Relaxed structures from a DFT study of the etch step CH2F2(g) → CH2 (on 1 N) + 2 F (each on 1 Al) (CH2F2 breaking its C-F bond) on bare AlN(10-10)

They can include metastable forms, forms that only their symmetry keeps from distorting, and reference structures, such as a clean host or a free molecule. Many lattices were held, and may come from another functional. Learned potentials proposed many of the starting structures, and made any amorphous part.

A slab (48 Al, 1 C, 2 F, 2 H and 48 N atoms), relaxed in r2SCAN+rVV10 with the first 48 atoms held:
101
Lattice="10.556 0 0 -4.6852 8.7729 0 0 0 25" pbc="T T F"
N 8.3 0.931 6.001
N 0.482 2.393 6
N 3.22 3.856 6
N 5.958 5.318 6
N -1.861 6.78 6
N 0.877 8.242 6
Al 1.306 0.851 6.201
Al 4.044 2.313 6.201
Al 6.782 3.775 6.202
Al -1.037 5.237 6.201
Al 1.701 6.699 6.201
Al 4.439 8.161 6.201
Al 6.656 0.716 6.763
N 3.024 0.928 6.84
Al -1.162 2.178 6.763
N 5.762 2.39 6.84
Al 1.576 3.64 6.763
N -2.057 3.853 6.84
Al 4.313 5.102 6.763
N 0.681 5.315 6.84
Al -3.505 6.564 6.763
N 3.419 6.777 6.84
Al -0.767 8.026 6.763
N -4.399 8.239 6.84
N 6.92 0.221 8.64
N -0.898 1.683 8.64
N 1.84 3.146 8.64
N 4.577 4.608 8.64
N -3.241 6.07 8.64
N -0.503 7.532 8.64
Al -0.009 0.019 8.68
Al 2.728 1.482 8.68
Al 5.466 2.944 8.681
Al -2.352 4.406 8.681
Al 0.386 5.868 8.68
Al 3.124 7.33 8.68
Al 5.277 0.003 9.512
N 1.644 0.218 9.535
Al 8.015 1.465 9.512
N 4.381 1.68 9.535
Al 0.197 2.927 9.512
N 7.119 3.143 9.536
Al 2.934 4.389 9.512
N -0.699 4.605 9.535
Al 5.673 5.851 9.512
N 2.039 6.067 9.535
Al -2.146 7.314 9.512
N 4.777 7.529 9.535
Al 1.369 0.732 11.345
N 8.288 0.946 11.319
Al 4.108 2.195 11.345
N 0.472 2.411 11.319
Al 6.842 3.663 11.344
N 3.214 3.875 11.319
Al -0.977 5.124 11.341
N 5.953 5.341 11.326
Al 1.76 6.587 11.343
N -1.87 6.797 11.32
Al 4.501 8.042 11.345
N 0.86 8.26 11.325
Al 6.634 0.75 12.17
N 3.012 0.955 12.211
Al 9.373 2.21 12.165
N 5.752 2.418 12.22
Al 1.56 3.675 12.165
N -2.068 3.877 12.214
Al 4.297 5.14 12.17
N 0.668 5.338 12.214
Al -3.513 6.606 12.192
N 3.401 6.8 12.22
Al -0.797 8.057 12.191
N 6.141 8.263 12.211
N 6.928 0.2 14.01
N 9.664 1.658 13.998
N 1.858 3.128 13.998
N 4.591 4.59 14.011
N -3.218 6.057 14.026
N -0.504 7.506 14.025
Al 2.741 1.444 14.084
Al 5.485 2.916 14.096
Al -2.335 4.378 14.078
Al 0.399 5.839 14.077
Al 3.136 7.3 14.096
Al -4.669 8.76 14.083
Al 5.205 0.124 14.635
Al 7.95 1.586 14.637
Al 0.142 3.031 14.623
Al 2.871 4.512 14.637
Al 5.613 5.98 14.636
N 1.644 0.218 14.843
Al -2.204 7.425 14.78
N 4.387 1.67 14.854
N 7.133 3.134 14.87
N -0.683 4.576 14.857
N 2.038 6.051 14.87
N 4.782 7.519 14.854
F -1.923 6.929 16.639
H -1.881 4.949 17.137
H -0.267 5.828 17.106
C -1.316 5.841 17.398
F -1.487 6.201 18.672

A slab (48 Al, 1 C, 2 F, 2 H and 48 N atoms), relaxed in r2SCAN+rVV10 with the first 48 atoms held:
101
Lattice="10.556 0 0 -4.6852 8.7729 0 0 0 25" pbc="T T F"
N 8.3 0.931 6.001
N 0.482 2.393 6
N 3.22 3.856 6
N 5.958 5.318 6
N -1.861 6.78 6
N 0.877 8.242 6
Al 1.306 0.851 6.201
Al 4.044 2.313 6.201
Al 6.782 3.775 6.202
Al -1.037 5.237 6.201
Al 1.701 6.699 6.201
Al 4.439 8.161 6.201
Al 6.656 0.716 6.763
N 3.024 0.928 6.84
Al -1.162 2.178 6.763
N 5.762 2.39 6.84
Al 1.576 3.64 6.763
N -2.057 3.853 6.84
Al 4.313 5.102 6.763
N 0.681 5.315 6.84
Al -3.505 6.564 6.763
N 3.419 6.777 6.84
Al -0.767 8.026 6.763
N -4.399 8.239 6.84
N 6.92 0.221 8.64
N -0.898 1.683 8.64
N 1.84 3.146 8.64
N 4.577 4.608 8.64
N -3.241 6.07 8.64
N -0.503 7.532 8.64
Al -0.009 0.019 8.68
Al 2.728 1.482 8.68
Al 5.466 2.944 8.681
Al -2.352 4.406 8.681
Al 0.386 5.868 8.68
Al 3.124 7.33 8.68
Al 5.277 0.003 9.512
N 1.644 0.218 9.535
Al 8.015 1.465 9.512
N 4.381 1.68 9.535
Al 0.197 2.927 9.512
N 7.119 3.143 9.536
Al 2.934 4.389 9.512
N -0.699 4.605 9.535
Al 5.673 5.851 9.512
N 2.039 6.067 9.535
Al -2.146 7.314 9.512
N 4.777 7.529 9.535
Al 1.363 0.744 11.326
N 8.295 0.968 11.333
Al 4.114 2.216 11.327
N 0.47 2.416 11.323
Al 6.849 3.657 11.345
N 3.192 3.88 11.333
Al -0.978 5.128 11.334
N 5.951 5.33 11.327
Al 1.762 6.578 11.345
N -1.868 6.794 11.309
Al 4.48 8.049 11.326
N 0.87 8.254 11.326
Al 6.64 0.75 12.186
N 3.028 0.948 12.155
Al -1.153 2.221 12.232
N 5.752 2.42 12.22
Al 1.535 3.656 12.232
N -2.057 3.894 12.241
Al 4.293 5.134 12.186
N 0.647 5.338 12.241
Al -3.511 6.6 12.182
N 3.4 6.801 12.219
Al -0.794 8.051 12.182
N 6.138 8.247 12.155
N 6.945 0.206 14.031
Al 2.859 1.459 13.96
N 9.682 1.629 14.023
N 1.872 3.096 14.023
Al 8.139 4.415 14.039
N 4.578 4.579 14.031
Al 0.416 5.927 14.038
N -3.232 6.131 14.017
N -0.557 7.559 14.016
Al 5.808 8.671 13.96
Al 5.492 2.915 14.101
Al 3.134 7.293 14.101
Al 5.224 0.104 14.665
Al 7.981 1.598 14.667
Al 2.844 4.491 14.667
Al 5.619 5.952 14.665
N 1.548 0.398 14.751
N 4.419 1.655 14.851
N 7.142 3.148 14.862
N -0.803 4.803 14.946
N 2.023 6.051 14.861
Al -2.257 7.524 14.933
N 4.778 7.484 14.85
Al 0.648 2.083 15.028
C -0.759 4.722 16.22
F -2.002 7.05 16.523
F 0.397 2.556 16.611
H -1.562 4.252 16.794
H 0.079 5.128 16.793

A slab (48 Al, 1 C, 2 F, 2 H and 48 N atoms), relaxed in r2SCAN+rVV10 with the first 48 atoms held:
101
Lattice="10.556 0 0 -4.6852 8.7729 0 0 0 25" pbc="T T F"
N 8.3 0.931 6.001
N 0.482 2.393 6
N 3.22 3.856 6
N 5.958 5.318 6
N -1.861 6.78 6
N 0.877 8.242 6
Al 1.306 0.851 6.201
Al 4.044 2.313 6.201
Al 6.782 3.775 6.202
Al -1.037 5.237 6.201
Al 1.701 6.699 6.201
Al 4.439 8.161 6.201
Al 6.656 0.716 6.763
N 3.024 0.928 6.84
Al -1.162 2.178 6.763
N 5.762 2.39 6.84
Al 1.576 3.64 6.763
N -2.057 3.853 6.84
Al 4.313 5.102 6.763
N 0.681 5.315 6.84
Al -3.505 6.564 6.763
N 3.419 6.777 6.84
Al -0.767 8.026 6.763
N -4.399 8.239 6.84
N 6.92 0.221 8.64
N -0.898 1.683 8.64
N 1.84 3.146 8.64
N 4.577 4.608 8.64
N -3.241 6.07 8.64
N -0.503 7.532 8.64
Al -0.009 0.019 8.68
Al 2.728 1.482 8.68
Al 5.466 2.944 8.681
Al -2.352 4.406 8.681
Al 0.386 5.868 8.68
Al 3.124 7.33 8.68
Al 5.277 0.003 9.512
N 1.644 0.218 9.535
Al 8.015 1.465 9.512
N 4.381 1.68 9.535
Al 0.197 2.927 9.512
N 7.119 3.143 9.536
Al 2.934 4.389 9.512
N -0.699 4.605 9.535
Al 5.673 5.851 9.512
N 2.039 6.067 9.535
Al -2.146 7.314 9.512
N 4.777 7.529 9.535
Al 1.372 0.733 11.344
N 8.286 0.945 11.318
Al 4.107 2.198 11.347
N 0.478 2.413 11.318
Al 6.838 3.662 11.338
N 3.216 3.879 11.326
Al -0.975 5.127 11.338
N 5.949 5.338 11.321
Al 1.76 6.583 11.348
N -1.873 6.798 11.32
Al 4.5 8.041 11.344
N 0.859 8.258 11.326
Al 6.632 0.749 12.171
N 3.014 0.955 12.217
Al -1.177 2.205 12.158
N 5.751 2.419 12.224
Al 1.56 3.679 12.171
N -2.066 3.87 12.196
Al 4.305 5.143 12.189
N 0.662 5.339 12.224
Al -3.525 6.603 12.187
N 3.402 6.799 12.217
Al -0.797 8.056 12.189
N -4.414 8.266 12.207
N 6.925 0.199 14.007
N -0.887 1.662 13.992
N 1.855 3.129 14.007
Al -2.334 4.372 14.031
N 4.602 4.598 14.034
N -3.229 6.048 14.001
N -0.509 7.506 14.034
Al 2.742 1.446 14.09
Al 5.486 2.92 14.101
Al 0.394 5.838 14.102
Al 3.145 7.3 14.091
Al -4.676 8.758 14.079
Al 5.205 0.122 14.641
Al 7.955 1.579 14.626
Al 0.136 3.039 14.627
Al 2.875 4.516 14.641
Al 5.628 5.976 14.722
Al -2.224 7.42 14.724
N 1.644 0.214 14.849
N 4.781 7.526 14.85
N 4.39 1.67 14.863
N 7.146 3.133 14.865
N -0.706 4.577 14.865
N 2.042 6.055 14.864
H -2.474 4.661 16.513
F 6.297 5.623 16.707
F -2.294 6.681 16.699
C -2.918 5.487 17.071
H -2.89 5.444 18.157

A slab (48 Al, 1 C, 2 F, 2 H and 48 N atoms), relaxed in r2SCAN+rVV10 with the first 48 atoms held:
101
Lattice="10.556 0 0 -4.6852 8.7729 0 0 0 25" pbc="T T F"
N 8.3 0.931 6.001
N 0.482 2.393 6
N 3.22 3.856 6
N 5.958 5.318 6
N -1.861 6.78 6
N 0.877 8.242 6
Al 1.306 0.851 6.201
Al 4.044 2.313 6.201
Al 6.782 3.775 6.202
Al -1.037 5.237 6.201
Al 1.701 6.699 6.201
Al 4.439 8.161 6.201
Al 6.656 0.716 6.763
N 3.024 0.928 6.84
Al -1.162 2.178 6.763
N 5.762 2.39 6.84
Al 1.576 3.64 6.763
N -2.057 3.853 6.84
Al 4.313 5.102 6.763
N 0.681 5.315 6.84
Al -3.505 6.564 6.763
N 3.419 6.777 6.84
Al -0.767 8.026 6.763
N -4.399 8.239 6.84
N 6.92 0.221 8.64
N -0.898 1.683 8.64
N 1.84 3.146 8.64
N 4.577 4.608 8.64
N -3.241 6.07 8.64
N -0.503 7.532 8.64
Al -0.009 0.019 8.68
Al 2.728 1.482 8.68
Al 5.466 2.944 8.681
Al -2.352 4.406 8.681
Al 0.386 5.868 8.68
Al 3.124 7.33 8.68
Al 5.277 0.003 9.512
N 1.644 0.218 9.535
Al 8.015 1.465 9.512
N 4.381 1.68 9.535
Al 0.197 2.927 9.512
N 7.119 3.143 9.536
Al 2.934 4.389 9.512
N -0.699 4.605 9.535
Al 5.673 5.851 9.512
N 2.039 6.067 9.535
Al -2.146 7.314 9.512
N 4.777 7.529 9.535
Al 1.367 0.733 11.342
N 8.286 0.948 11.324
Al 4.107 2.196 11.343
N 0.47 2.41 11.32
Al 6.842 3.658 11.347
N 3.212 3.874 11.32
Al -0.977 5.123 11.344
N 5.951 5.338 11.325
Al 1.762 6.586 11.344
N -1.871 6.798 11.318
Al 4.502 8.045 11.346
N 0.867 8.26 11.318
Al 6.63 0.746 12.181
N 3.01 0.954 12.206
Al 9.372 2.212 12.17
N 5.747 2.413 12.22
Al 1.555 3.676 12.165
N -2.071 3.877 12.219
Al 4.296 5.138 12.171
N 0.668 5.338 12.211
Al -3.517 6.602 12.181
N 3.406 6.802 12.219
Al -0.786 8.06 12.18
N -4.411 8.263 12.22
N 6.925 0.197 14.023
N -0.886 1.659 14.009
N 1.851 3.123 13.999
N 4.59 4.584 14.009
N -3.225 6.051 14.023
N -0.496 7.517 13.991
Al 2.747 1.446 14.067
Al 5.473 2.902 14.095
Al 8.218 4.374 14.095
Al 0.398 5.845 14.08
Al 3.14 7.301 14.095
Al -4.665 8.762 14.095
Al 7.949 1.585 14.639
Al 0.133 3.051 14.629
Al 2.867 4.511 14.629
Al 5.608 5.973 14.638
Al 5.215 0.101 14.699
Al -2.194 7.418 14.699
N 1.662 0.211 14.865
N 4.377 1.661 14.866
N 7.122 3.126 14.863
N -0.69 4.592 14.855
N 2.044 6.052 14.855
N 4.787 7.517 14.863
F -1.567 7.159 16.714
F 0.394 8.207 16.714
H 3.302 0.401 16.819
C -0.903 8.277 17.22
H -0.837 8.153 18.297

A slab (48 Al, 1 C, 2 F, 2 H and 48 N atoms), relaxed in r2SCAN+rVV10 with the first 48 atoms held:
101
Lattice="10.556 0 0 -4.6852 8.7729 0 0 0 25" pbc="T T F"
N 8.3 0.931 6.001
N 0.482 2.393 6
N 3.22 3.856 6
N 5.958 5.318 6
N -1.861 6.78 6
N 0.877 8.242 6
Al 1.306 0.851 6.201
Al 4.044 2.313 6.201
Al 6.782 3.775 6.202
Al -1.037 5.237 6.201
Al 1.701 6.699 6.201
Al 4.439 8.161 6.201
Al 6.656 0.716 6.763
N 3.024 0.928 6.84
Al -1.162 2.178 6.763
N 5.762 2.39 6.84
Al 1.576 3.64 6.763
N -2.057 3.853 6.84
Al 4.313 5.102 6.763
N 0.681 5.315 6.84
Al -3.505 6.564 6.763
N 3.419 6.777 6.84
Al -0.767 8.026 6.763
N -4.399 8.239 6.84
N 6.92 0.221 8.64
N -0.898 1.683 8.64
N 1.84 3.146 8.64
N 4.577 4.608 8.64
N -3.241 6.07 8.64
N -0.503 7.532 8.64
Al -0.009 0.019 8.68
Al 2.728 1.482 8.68
Al 5.466 2.944 8.681
Al -2.352 4.406 8.681
Al 0.386 5.868 8.68
Al 3.124 7.33 8.68
Al 5.277 0.003 9.512
N 1.644 0.218 9.535
Al 8.015 1.465 9.512
N 4.381 1.68 9.535
Al 0.197 2.927 9.512
N 7.119 3.143 9.536
Al 2.934 4.389 9.512
N -0.699 4.605 9.535
Al 5.673 5.851 9.512
N 2.039 6.067 9.535
Al -2.146 7.314 9.512
N 4.777 7.529 9.535
Al 1.368 0.732 11.345
N 8.288 0.947 11.319
Al 4.108 2.195 11.345
N 0.472 2.411 11.319
Al 6.843 3.663 11.345
N 3.214 3.875 11.319
Al -0.978 5.123 11.341
N 5.953 5.342 11.326
Al 1.76 6.588 11.342
N -1.87 6.797 11.32
Al 4.501 8.042 11.345
N 0.86 8.26 11.325
Al 6.635 0.751 12.169
N 3.012 0.955 12.211
Al 9.373 2.211 12.167
N 5.751 2.418 12.219
Al 1.561 3.673 12.165
N -2.068 3.878 12.217
Al 4.298 5.14 12.171
N 0.669 5.337 12.211
Al -3.513 6.606 12.193
N 3.401 6.799 12.221
Al -0.798 8.057 12.191
N 6.141 8.262 12.212
N 6.929 0.199 14.008
N 9.665 1.658 13.999
N 1.857 3.128 13.998
N 4.59 4.591 14.012
N -3.218 6.059 14.026
N -0.502 7.506 14.025
Al 2.739 1.443 14.084
Al 5.484 2.917 14.095
Al -2.336 4.38 14.087
Al 0.4 5.836 14.067
Al 3.136 7.299 14.097
Al -4.669 8.759 14.085
Al 5.206 0.128 14.628
Al 7.95 1.585 14.637
Al 0.141 3.032 14.625
Al 2.87 4.512 14.638
Al 5.615 5.98 14.64
N 1.645 0.216 14.846
Al -2.201 7.424 14.782
N 4.386 1.671 14.853
N 7.131 3.131 14.865
N -0.681 4.578 14.859
N 2.034 6.052 14.874
N 4.781 7.518 14.855
F -1.9 6.892 16.626
H 0.027 6.208 16.834
H -1.331 5.084 17.361
C -0.924 6.092 17.357
F -0.899 6.639 18.574
